Relaxed structures from a DFT study of these cases:
- an O vacancy near the interface of amorphous Al2O3 on amorphous InGaZnO4
- an O vacancy with added Cl near the interface of amorphous Al2O3 on amorphous InGaZnO4

They can include metastable forms and reference structures, such as a clean host or a free molecule. Learned potentials proposed many of the starting structures, and made any amorphous part.

A periodic cell (Al52ClGa20In20O157Zn20, net moment 1 μB), relaxed in r2SCAN:
270
Lattice="11 0 0 0 11 0 0 0 25.6374" pbc="T T T"
O 7.589 9.496 0.216
O 0.29 9.933 0.244
Ga 8.297 3.773 0.326
In 2.569 3.961 0.507
O 5.704 7.188 0.645
Zn 6.996 0.275 0.715
Zn 3.574 0.542 0.702
Ga 5.695 5.306 1.09
O 8.971 5.348 1.095
In 3.578 7.518 1.093
O 1.394 7.733 1.143
In 9.422 9.099 1.063
O 5.869 3.242 1.179
In 10.954 6.159 1.192
O 3.841 5.394 1.319
O 3.101 2.214 1.637
O 9.083 2.675 1.608
O 3.35 9.807 1.591
Zn 10.983 2.907 1.657
O 0.412 0.987 1.751
Zn 1.473 9.652 1.857
O 0.941 4.48 2.173
O 5.82 0.292 2.344
O 8.779 10.635 2.431
O 9.639 7.559 2.545
Ga 5.789 2.123 2.573
O 6.395 5.557 2.868
Zn 8.447 5.829 2.966
Ga 10.356 0.313 3.084
O 4.296 7.693 3.096
Ga 2.842 2.03 3.43
Zn 8.838 2.886 3.512
O 0.383 9.736 3.492
In 4.278 9.874 3.49
O 1.03 6.719 3.703
O 7.15 2.092 3.825
O 4.588 2.694 3.885
Zn 4.98 4.704 3.984
Ga 1.325 4.875 3.973
Ga 10.721 7.992 3.995
O 2.91 0.361 4.138
In 7.373 10.917 4.13
O 1.619 3.003 4.339
O 9.359 4.556 4.25
Zn 2.855 7.124 4.265
In 6.037 7.317 4.306
O 10.085 1.475 4.478
O 6.027 9.381 4.461
O 3.191 5.195 4.565
O 7.943 6.896 4.999
Zn 1.601 10.208 5.016
O 2.948 8.839 5.122
O 8.775 10.04 5.449
Ga 5.718 2.415 5.487
O 6.164 4.226 5.532
Zn 0.103 2.942 5.629
O 10.672 8.127 5.803
O 6.568 0.873 5.932
O 0.83 4.886 5.888
In 8.266 4.981 5.958
O 5.069 6.808 6.138
In 2.78 4.041 6.371
In 9.758 0.533 6.472
O 4.13 2.317 6.563
In 8.66 8.238 6.606
Zn 0.266 6.496 6.74
O 0.816 10.743 6.709
In 3.859 8.268 6.925
O 9.702 2.63 7.012
Zn 2.724 0.902 7.072
O 1.484 2.503 7.139
O 4.13 10.373 7.335
Zn 5.63 5.367 7.38
O 9.387 6.284 7.391
O 1.743 7.62 7.592
In 6.306 10.813 7.669
O 7.402 4.417 7.796
O 7.009 8.813 7.807
Ga 0.776 9.226 7.801
O 3.971 4.49 8.045
O 8.4 0.399 8.121
In 8.068 2.538 8.482
Ga 4.385 2.683 8.506
O 6.049 1.847 8.616
O 10.081 8.992 8.555
In 0.226 3.046 8.731
Zn 8.517 5.492 9.013
O 4.162 8.267 9.035
O 3.284 1.171 9.098
Ga 3.808 10.162 9.238
O 5.911 6.055 9.312
O 1.887 9.74 9.274
O 10.87 1.153 9.556
O 9.442 3.811 9.627
Zn 2.24 7.561 9.558
In 6.28 8.098 9.629
O 5.602 10.383 9.903
Zn 1.575 0.515 9.995
O 1.692 3.806 10.001
In 9.301 10.906 9.965
Ga 9.976 7.841 10.057
O 8.305 7.011 10.242
Ga 4.672 5.219 10.347
O 4.575 3.35 10.365
O 0.484 6.871 10.352
Zn 6.072 1.379 10.546
O 8.035 1.524 10.57
O 3.168 6.343 10.798
Ga 2.914 2.899 11.131
O 9.73 9.313 11.225
In 1.229 5.245 11.546
O 2.229 1.278 11.641
In 9.23 2.86 11.628
O 3.342 9.311 11.573
Zn 7.504 6.195 11.944
O 5.863 8.374 11.905
Ga 4.205 7.417 11.983
Zn 5.042 10.27 12.033
O 5.376 5.833 12.087
O 5.247 1.171 12.244
O 10.944 3.689 12.296
O 8.056 4.439 12.402
O 2.853 4.088 12.515
O 10.197 1.021 12.62
Ga 1.001 1.234 12.958
Ga 9.752 8.874 12.998
Ga 2.19 9.156 12.991
O 8.248 7.717 13.214
O 0.547 8.242 13.249
Zn 4.402 4.635 13.423
O 0.784 5.565 13.633
O 3.27 7.667 13.555
Ga 6.621 8.404 13.71
Ga 6.006 1.781 13.772
O 7.841 2.063 13.871
O 1.623 10.681 13.875
O 5.991 10.103 13.981
O 5.875 3.612 14.087
Al 0.099 3.999 14.078
Al 7.715 3.953 14.066
O 0.879 2.387 14.355
Al 0.725 7.004 14.535
O 9.608 9.923 14.465
In 9.576 1.134 14.658
O 9.44 3.825 14.837
O 7.407 5.527 15.012
O 4.114 5.728 15.258
O 5.733 7.636 15.255
O 3.473 9.519 15.288
O 5.084 1.272 15.351
O 10.236 7.217 15.433
Al 3.694 7.582 15.354
Al 5.004 10.49 15.383
Al 1.961 10.43 15.638
O 2.004 6.891 15.706
O 3.06 3.411 15.806
Al 5.793 5.714 15.844
Al 8.694 6.434 15.903
Al 9.854 8.951 15.941
O 0.685 4.282 15.998
Al 2.454 5.094 16.026
Al 1.409 2.53 16.101
O 2.223 0.983 16.326
O 8.247 8.146 16.321
Cl 8.031 10.973 16.334
Al 4.575 2.721 16.389
O 0.508 9.615 16.352
O 10.544 1.906 16.505
Al 9.797 3.587 16.67
O 5.708 4.097 16.768
O 5.514 9.734 16.89
Al 6.587 8.255 16.951
O 8.925 5.171 17.149
O 8.036 2.839 17.264
O 3.924 7.65 17.31
O 6.601 6.389 17.395
Al 7.252 4.395 17.606
O 2.492 5.235 17.808
O 2.735 10.17 17.785
O 4.275 1.933 17.942
Al 4.174 9.266 17.941
Al 7.876 1.304 18.05
O 1.547 2.613 18.065
Al 0.974 9.602 18.111
Al 2.621 1.052 18.183
Al 2.709 6.873 18.36
O 10.32 3.552 18.491
O 1.364 7.961 18.578
O 10.206 9.146 18.631
O 6.464 0.574 18.74
Al 10.904 1.839 18.691
Al 1.166 4.336 18.659
O 6.797 8.527 18.729
O 0.86 0.245 18.838
O 9.329 0.932 18.932
O 0.124 5.773 18.909
Al 9.462 5.07 19.24
Al 7.212 6.803 19.16
O 7.483 4.753 19.329
Al 10.69 7.469 19.309
O 8.948 6.846 19.353
Al 5.074 1.528 19.52
O 4.57 9.334 19.689
Al 9.49 10.347 19.72
Al 6.385 9.973 19.845
O 3.317 0.901 19.933
O 3.463 6.749 19.959
O 1.899 4.269 20.351
O 5.957 6.398 20.355
O 0.483 1.956 20.47
O 5.996 2.809 20.467
O 7.995 10.211 20.556
Al 0.992 0.233 20.751
Al 6.161 4.633 20.8
Al 4.859 7.763 20.79
O 5.539 0.356 20.931
O 2.061 9.773 20.863
O 9.785 4.711 20.961
O 0.108 7.493 21.033
Al 3.756 10.471 21.003
Al 2.962 5.496 21.085
O 10.46 10.413 21.134
Al 1.329 3.033 21.505
O 6.231 8.776 21.481
O 4.389 4.584 21.639
Al 6.599 1.66 21.85
Al 0.067 5.799 21.843
Al 1.663 8.197 21.8
O 3.622 8.281 22.026
O 1.841 6.307 22.176
Al 7.603 9.628 22.182
O 8.268 2.349 22.261
O 7.196 4.872 22.305
Al 8.874 4.208 22.407
O 2.717 2.483 22.519
O 1.025 0.506 22.561
O 0.471 4.017 22.657
O 3.865 10.943 22.805
Al 4.162 3.4 22.941
Al 10.627 10.273 22.915
O 6.986 0.113 23.035
O 9.078 9.096 23.019
O 5.622 2.423 23.143
O 9.785 5.955 23.103
Al 2.487 0.891 23.347
O 0.783 8.885 23.296
O 5.032 6.452 23.561
Al 6.585 5.776 23.716
Al 4.152 7.92 23.655
Al 9.285 7.477 23.785
Al 5.354 10.839 23.781
Al 8.722 1.748 23.888
O 10.012 0.556 24.205
O 9.325 3.561 24.203
O 7.582 7.183 24.198
Al 0.107 3.966 24.35
O 5.367 9.13 24.266
O 4.071 3.502 24.702
O 2.833 8.046 24.776
O 2.161 0.563 24.999
Al 5.724 2.66 25.037
Al 1.054 8.407 25.033
O 6.699 4.621 25.094
O 5.21 0.833 25.249
O 7.516 1.97 25.188
O 0.999 5.184 25.224
O 10.278 7.678 25.241
Al 6.57 8.237 25.22
O 0.593 2.603 25.354
Al 0.457 0.768 25.529

A periodic cell (Al52ClGa20In20O157Zn20, charge +1), relaxed in r2SCAN:
270
Lattice="11 0 0 0 11 0 0 0 25.6374" pbc="T T T"
O 7.577 9.486 0.238
Ga 8.291 3.755 0.329
O 0.276 9.925 0.264
In 2.567 3.954 0.512
Zn 6.957 0.261 0.696
Zn 3.557 0.533 0.695
O 5.701 7.185 0.667
Ga 5.692 5.302 1.095
O 8.969 5.329 1.105
In 3.574 7.509 1.097
In 9.411 9.089 1.074
O 5.866 3.234 1.192
In 10.947 6.148 1.184
O 1.388 7.723 1.155
O 3.838 5.384 1.341
O 3.096 2.203 1.642
O 9.072 2.66 1.624
O 3.345 9.804 1.603
Zn 10.973 2.901 1.656
O 0.409 0.981 1.765
Zn 1.469 9.643 1.859
O 0.926 4.473 2.187
O 5.824 0.278 2.36
O 8.788 10.605 2.476
Ga 5.791 2.109 2.579
O 9.634 7.543 2.557
O 6.395 5.556 2.883
Zn 8.446 5.81 2.962
Ga 10.362 0.304 3.1
O 4.3 7.691 3.105
Ga 2.845 2.016 3.432
Zn 8.833 2.87 3.521
O 0.388 9.725 3.505
In 4.284 9.87 3.491
O 1.035 6.71 3.727
O 7.143 2.078 3.845
O 4.59 2.682 3.892
Zn 4.977 4.691 3.98
Ga 1.328 4.865 3.976
Ga 10.723 7.981 3.996
O 2.919 0.354 4.158
In 7.381 10.905 4.15
O 9.337 4.543 4.267
Zn 2.859 7.117 4.267
In 6.038 7.314 4.309
O 1.632 2.994 4.354
O 10.084 1.457 4.505
O 6.024 9.379 4.483
O 3.193 5.186 4.572
O 7.934 6.899 5.025
Zn 1.605 10.195 5.016
O 2.951 8.829 5.131
Ga 5.727 2.4 5.489
O 6.158 4.216 5.54
O 8.768 10.036 5.495
Zn 0.101 2.92 5.63
O 10.668 8.114 5.804
O 0.825 4.862 5.893
O 6.601 0.878 5.965
In 8.248 4.983 5.963
O 5.072 6.799 6.141
In 2.779 4.006 6.354
In 9.76 0.517 6.512
O 4.136 2.291 6.563
In 8.67 8.229 6.63
Zn 0.267 6.481 6.727
O 0.816 10.724 6.708
In 3.865 8.257 6.925
O 9.706 2.606 7.03
Zn 2.734 0.881 7.073
O 1.484 2.479 7.142
O 4.143 10.356 7.338
Zn 5.617 5.348 7.38
O 9.389 6.265 7.394
O 1.745 7.603 7.584
In 6.317 10.8 7.687
O 7.402 4.404 7.801
O 7.011 8.796 7.821
Ga 0.777 9.207 7.795
O 3.959 4.47 8.028
O 8.408 0.38 8.17
In 8.064 2.527 8.489
Ga 4.379 2.672 8.504
O 10.081 8.965 8.53
O 6.048 1.844 8.625
In 0.227 3.03 8.733
Zn 8.518 5.477 9.018
O 4.162 8.25 9.033
O 3.295 1.146 9.094
Ga 3.814 10.142 9.243
O 5.897 6.038 9.309
O 1.889 9.719 9.265
O 10.894 1.112 9.494
O 9.445 3.796 9.629
Zn 2.23 7.546 9.551
In 6.27 8.079 9.631
O 5.618 10.364 9.891
Zn 1.593 0.498 9.99
O 1.68 3.81 9.995
Ga 9.962 7.841 10.04
In 9.314 10.95 10.036
O 8.292 7.009 10.226
O 0.463 6.863 10.335
O 4.554 3.347 10.361
Ga 4.662 5.213 10.359
Zn 6.055 1.376 10.546
O 8.02 1.542 10.58
O 3.155 6.34 10.793
Ga 2.897 2.909 11.138
O 9.7 9.306 11.21
In 1.204 5.245 11.543
O 2.219 1.283 11.629
O 3.343 9.32 11.562
In 9.204 2.874 11.652
O 5.862 8.361 11.888
Zn 7.493 6.218 11.952
Ga 4.198 7.412 11.977
Zn 5.039 10.264 12.044
O 5.362 5.828 12.085
O 5.239 1.167 12.237
O 10.948 3.657 12.293
O 8.054 4.467 12.399
O 2.834 4.1 12.518
O 10.181 0.988 12.564
Ga 0.98 1.227 12.938
Ga 9.751 8.884 12.995
Ga 2.193 9.162 12.991
O 8.241 7.734 13.197
O 0.54 8.25 13.229
Zn 4.384 4.636 13.439
O 3.264 7.669 13.541
O 0.717 5.579 13.599
Ga 6.615 8.403 13.714
Ga 6.006 1.783 13.761
O 7.848 2.072 13.816
O 1.615 10.685 13.862
O 5.973 10.1 13.965
O 5.873 3.613 14.07
Al 0.083 3.998 14.082
Al 7.704 3.969 14.06
O 0.824 2.355 14.351
Al 0.701 7.007 14.521
O 9.603 9.936 14.459
In 9.577 1.145 14.64
O 9.42 3.816 14.834
O 7.397 5.544 14.999
O 4.107 5.729 15.248
O 5.721 7.641 15.245
O 5.08 1.275 15.336
Al 3.681 7.584 15.348
O 3.46 9.521 15.269
O 10.219 7.229 15.424
Al 4.992 10.492 15.376
Al 1.951 10.433 15.633
O 1.991 6.884 15.678
O 3.05 3.409 15.786
Al 5.785 5.722 15.842
Al 8.68 6.444 15.907
Al 9.842 8.962 15.941
O 0.683 4.284 15.957
Al 2.443 5.092 16.018
Al 1.392 2.529 16.094
Cl 7.999 -0.001 16.301
O 2.215 0.988 16.316
O 8.232 8.161 16.313
O 0.498 9.62 16.343
Al 4.565 2.722 16.381
O 10.528 1.909 16.507
Al 9.765 3.578 16.674
O 5.699 4.101 16.755
O 5.498 9.734 16.883
Al 6.577 8.262 16.953
O 8.909 5.172 17.141
O 8.021 2.841 17.266
O 3.905 7.651 17.3
O 6.591 6.396 17.389
Al 7.236 4.397 17.609
O 2.473 5.235 17.798
O 2.725 10.172 17.77
O 4.268 1.936 17.934
Al 4.161 9.265 17.94
Al 7.863 1.3 18.045
O 1.535 2.617 18.055
Al 0.963 9.604 18.103
Al 2.611 1.055 18.176
Al 2.696 6.871 18.359
O 10.308 3.555 18.487
O 1.354 7.963 18.572
O 10.194 9.146 18.62
O 6.452 0.572 18.739
Al 10.893 1.838 18.686
Al 1.157 4.334 18.666
O 6.783 8.53 18.73
O 0.853 0.245 18.833
O 9.318 0.925 18.921
O 0.116 5.772 18.915
Al 9.452 5.071 19.243
Al 7.201 6.805 19.163
O 7.47 4.759 19.329
O 8.939 6.848 19.347
Al 10.681 7.47 19.308
Al 5.065 1.533 19.516
O 4.556 9.335 19.689
Al 9.477 10.343 19.715
Al 6.373 9.975 19.847
O 3.31 0.905 19.925
O 3.451 6.745 19.956
O 1.893 4.264 20.353
O 5.946 6.401 20.361
O 0.473 1.955 20.465
O 5.984 2.813 20.47
O 7.984 10.21 20.556
Al 0.979 0.23 20.748
Al 6.149 4.637 20.807
Al 4.845 7.764 20.789
O 5.528 0.36 20.932
O 2.056 9.774 20.869
O 9.772 4.713 20.963
O 0.098 7.495 21.034
Al 3.746 10.481 20.998
Al 2.951 5.495 21.089
O 10.449 10.406 21.13
Al 1.319 3.027 21.506
O 6.214 8.78 21.486
O 4.38 4.589 21.651
Al 6.588 1.663 21.85
Al 0.054 5.799 21.843
Al 1.653 8.194 21.803
O 3.609 8.262 22.033
O 1.825 6.301 22.178
Al 7.594 9.626 22.181
O 8.259 2.347 22.266
O 7.187 4.869 22.313
Al 8.866 4.203 22.411
O 2.706 2.48 22.526
O 1.007 0.506 22.56
O 0.453 4.006 22.658
O 3.853 10.938 22.806
Al 4.151 3.397 22.947
Al 10.615 10.267 22.912
O 6.979 0.112 23.04
O 9.067 9.092 23.023
O 5.612 2.42 23.15
O 9.779 5.95 23.111
Al 2.471 0.884 23.346
O 0.772 8.883 23.304
O 5.025 6.447 23.598
Al 6.58 5.77 23.726
Al 4.142 7.915 23.662
Al 9.277 7.473 23.789
Al 5.343 10.835 23.776
Al 8.708 1.736 23.889
O 10.001 0.547 24.215
O 9.315 3.551 24.215
O 7.577 7.177 24.211
O 5.358 9.128 24.276
Al 0.099 3.953 24.352
O 4.064 3.496 24.711
O 2.825 8.046 24.789
O 2.144 0.548 25
Al 5.716 2.658 25.041
Al 1.045 8.404 25.038
O 6.692 4.615 25.108
O 7.506 1.963 25.196
O 0.996 5.168 25.231
Al 6.559 8.229 25.226
O 5.2 0.825 25.254
O 10.269 7.672 25.251
O 0.583 2.593 25.365
Al 0.442 0.759 25.534

A periodic cell (Al52ClGa20In20O157Zn20, charge +1), relaxed in r2SCAN:
270
Lattice="11 0 0 0 11 0 0 0 25.6374" pbc="T T T"
O 7.588 9.489 0.248
Ga 8.291 3.746 0.336
O 0.28 9.927 0.267
In 2.571 3.954 0.52
Zn 6.944 0.258 0.687
Zn 3.562 0.534 0.692
O 5.707 7.186 0.661
Ga 5.7 5.305 1.098
O 8.981 5.32 1.097
In 3.582 7.512 1.099
In 9.421 9.092 1.091
O 5.882 3.232 1.197
In 10.957 6.145 1.174
O 1.396 7.724 1.15
O 3.846 5.387 1.343
O 3.108 2.201 1.641
O 9.069 2.651 1.633
O 3.36 9.803 1.6
Zn 10.969 2.897 1.663
O 0.411 0.979 1.776
Zn 1.484 9.646 1.854
O 0.935 4.467 2.181
O 5.829 0.276 2.349
O 8.816 10.579 2.528
Ga 5.813 2.101 2.582
O 9.661 7.527 2.552
O 6.413 5.558 2.881
Zn 8.465 5.794 2.956
Ga 10.391 0.298 3.133
O 4.335 7.697 3.103
Ga 2.872 2.01 3.433
Zn 8.854 2.843 3.539
O 0.419 9.713 3.505
In 4.321 9.876 3.482
O 1.082 6.701 3.713
O 7.157 2.058 3.859
O 4.616 2.678 3.895
Zn 5.006 4.688 3.985
Ga 1.351 4.856 3.969
Ga 10.763 7.961 3.982
O 2.95 0.35 4.163
In 7.434 10.907 4.208
O 1.652 2.985 4.345
O 9.35 4.53 4.258
Zn 2.901 7.111 4.275
In 6.074 7.324 4.307
O 10.095 1.439 4.543
O 6.06 9.391 4.487
O 3.218 5.176 4.569
O 7.964 6.903 5.028
Zn 1.636 10.178 5.011
O 2.993 8.826 5.134
Ga 5.76 2.392 5.496
O 6.184 4.211 5.541
Zn 0.121 2.889 5.625
O 8.8 10.056 5.584
O 10.708 8.097 5.784
O 0.84 4.846 5.882
O 6.67 0.904 6.022
In 8.271 4.981 5.957
O 5.098 6.787 6.128
In 2.797 4.001 6.346
In 9.803 0.497 6.642
O 4.157 2.289 6.555
Zn 0.301 6.471 6.716
In 8.72 8.218 6.651
O 0.871 10.714 6.712
In 3.919 8.259 6.924
Zn 2.767 0.864 7.051
O 1.51 2.476 7.139
O 9.727 2.602 7.055
O 4.198 10.352 7.342
Zn 5.64 5.339 7.37
O 9.422 6.237 7.378
O 1.798 7.579 7.569
In 6.381 10.802 7.734
O 7.423 4.404 7.801
O 7.026 8.782 7.813
Ga 0.822 9.178 7.775
O 3.976 4.467 8.032
O 8.446 0.38 8.316
In 8.071 2.534 8.501
Ga 4.381 2.666 8.496
O 10.124 8.886 8.451
O 6.052 1.857 8.638
In 0.248 3.048 8.719
Zn 8.533 5.497 9.004
O 4.194 8.242 9.039
O 3.314 1.139 9.075
Ga 3.842 10.134 9.238
O 5.918 6.033 9.303
O 1.918 9.704 9.257
O 10.921 1.101 9.417
Zn 2.245 7.538 9.54
O 9.477 3.832 9.631
In 6.299 8.078 9.625
Zn 1.618 0.502 9.94
O 5.633 10.372 9.914
O 1.68 3.843 9.998
Ga 9.972 7.871 10.008
O 8.306 7.023 10.217
In 9.353 0.125 10.291
Ga 4.664 5.216 10.331
O 0.467 6.883 10.34
O 4.542 3.348 10.373
Zn 6.013 1.44 10.56
O 7.969 1.68 10.628
O 3.159 6.334 10.787
Ga 2.881 2.941 11.151
O 9.7 9.312 11.199
In 1.191 5.265 11.544
O 2.212 1.3 11.596
In 9.195 3.001 11.641
O 3.366 9.315 11.559
Zn 7.478 6.271 11.945
O 5.885 8.346 11.894
Ga 4.208 7.414 11.964
Zn 5.065 10.262 12.028
O 5.362 5.821 12.07
O 5.234 1.167 12.256
O 0.01 3.568 12.308
O 10.145 0.943 12.415
O 8.088 4.55 12.445
O 2.802 4.11 12.557
Ga 0.934 1.243 12.859
Ga 9.763 8.884 12.985
Ga 2.205 9.165 12.98
O 8.251 7.752 13.211
O 0.548 8.261 13.236
Zn 4.394 4.639 13.424
O 0.57 5.601 13.549
O 3.27 7.663 13.527
Ga 6.619 8.41 13.727
Ga 6.022 1.783 13.766
O 7.869 2.086 13.81
O 1.598 10.705 13.81
O 5.972 10.104 13.967
O 5.886 3.615 14.059
Al 0.066 3.989 14.095
Al 7.704 3.99 14.078
O 0.679 2.25 14.365
O 9.614 9.961 14.441
Al 0.674 7.002 14.511
In 9.595 1.152 14.613
O 9.407 3.814 14.862
O 7.392 5.557 15.014
O 4.109 5.723 15.241
O 5.71 7.644 15.247
O 3.436 9.531 15.245
O 5.091 1.276 15.338
Al 3.668 7.58 15.334
O 10.214 7.249 15.444
Al 4.976 10.494 15.369
O 1.985 6.857 15.637
Al 1.923 10.452 15.578
O 3.051 3.385 15.762
Al 5.778 5.732 15.846
O 0.723 4.276 15.878
Al 8.676 6.456 15.918
Al 9.831 8.985 15.939
Al 2.457 5.075 16
Al 1.373 2.52 16.096
Cl 8.009 0.014 16.293
O 2.201 0.982 16.306
O 8.217 8.178 16.303
O 0.495 9.637 16.326
Al 4.563 2.717 16.38
O 10.516 1.919 16.558
Al 9.703 3.555 16.702
O 5.688 4.106 16.754
O 5.484 9.735 16.875
Al 6.567 8.269 16.953
O 8.896 5.176 17.149
O 7.995 2.848 17.284
O 3.885 7.654 17.285
O 6.582 6.402 17.396
Al 7.214 4.414 17.622
O 2.461 5.233 17.781
O 2.728 10.182 17.784
O 4.261 1.936 17.932
Al 4.153 9.264 17.94
O 1.535 2.627 18.044
Al 7.851 1.297 18.052
Al 0.967 9.615 18.086
Al 2.606 1.054 18.173
Al 2.684 6.868 18.351
O 10.302 3.568 18.489
O 1.348 7.969 18.552
O 10.192 9.156 18.605
O 6.439 0.568 18.735
Al 10.883 1.841 18.664
Al 1.155 4.336 18.673
O 6.775 8.536 18.727
O 0.847 0.252 18.823
O 9.307 0.931 18.926
O 0.118 5.781 18.913
Al 9.451 5.084 19.244
Al 7.197 6.816 19.17
O 7.465 4.772 19.338
O 8.937 6.861 19.341
Al 10.682 7.481 19.299
Al 5.058 1.537 19.517
O 4.551 9.336 19.689
Al 9.476 10.347 19.712
Al 6.367 9.978 19.85
O 3.302 0.914 19.928
O 3.443 6.746 19.948
O 1.894 4.266 20.352
O 5.94 6.408 20.364
O 0.471 1.962 20.451
O 5.984 2.818 20.465
O 7.982 10.209 20.551
Al 0.977 0.238 20.739
Al 6.147 4.643 20.813
Al 4.839 7.769 20.789
O 5.524 0.366 20.931
O 2.053 9.779 20.865
O 9.769 4.726 20.962
O 0.099 7.503 21.026
Al 3.741 10.487 20.996
Al 2.949 5.499 21.088
O 10.449 10.41 21.125
Al 1.314 3.026 21.505
O 6.211 8.786 21.484
O 4.378 4.593 21.651
Al 6.589 1.669 21.849
Al 0.051 5.807 21.842
Al 1.652 8.201 21.802
O 3.605 8.263 22.033
O 1.821 6.305 22.176
Al 7.594 9.629 22.179
O 8.26 2.352 22.264
O 7.188 4.874 22.314
Al 8.87 4.209 22.413
O 2.704 2.487 22.529
O 1.006 0.518 22.551
O 0.445 4.004 22.655
O 3.849 10.941 22.803
Al 4.149 3.404 22.95
Al 10.616 10.274 22.908
O 6.978 0.116 23.034
O 9.067 9.097 23.02
O 5.612 2.427 23.147
O 9.78 5.958 23.11
Al 2.468 0.889 23.345
O 0.774 8.891 23.302
O 5.027 6.451 23.591
Al 6.582 5.775 23.73
Al 4.147 7.92 23.661
Al 9.28 7.48 23.792
Al 5.343 10.838 23.769
Al 8.713 1.741 23.887
O 10.004 0.549 24.212
O 9.317 3.553 24.214
O 7.58 7.182 24.212
O 5.366 9.133 24.274
Al 0.102 3.949 24.352
O 4.067 3.5 24.715
O 2.831 8.053 24.787
O 2.143 0.55 24.999
Al 5.72 2.664 25.041
Al 1.049 8.409 25.037
O 6.692 4.615 25.108
O 5.201 0.829 25.246
O 7.509 1.964 25.192
O 1.006 5.165 25.223
Al 6.567 8.236 25.229
O 10.274 7.677 25.252
O 0.579 2.591 25.37
Al 0.443 0.759 25.541
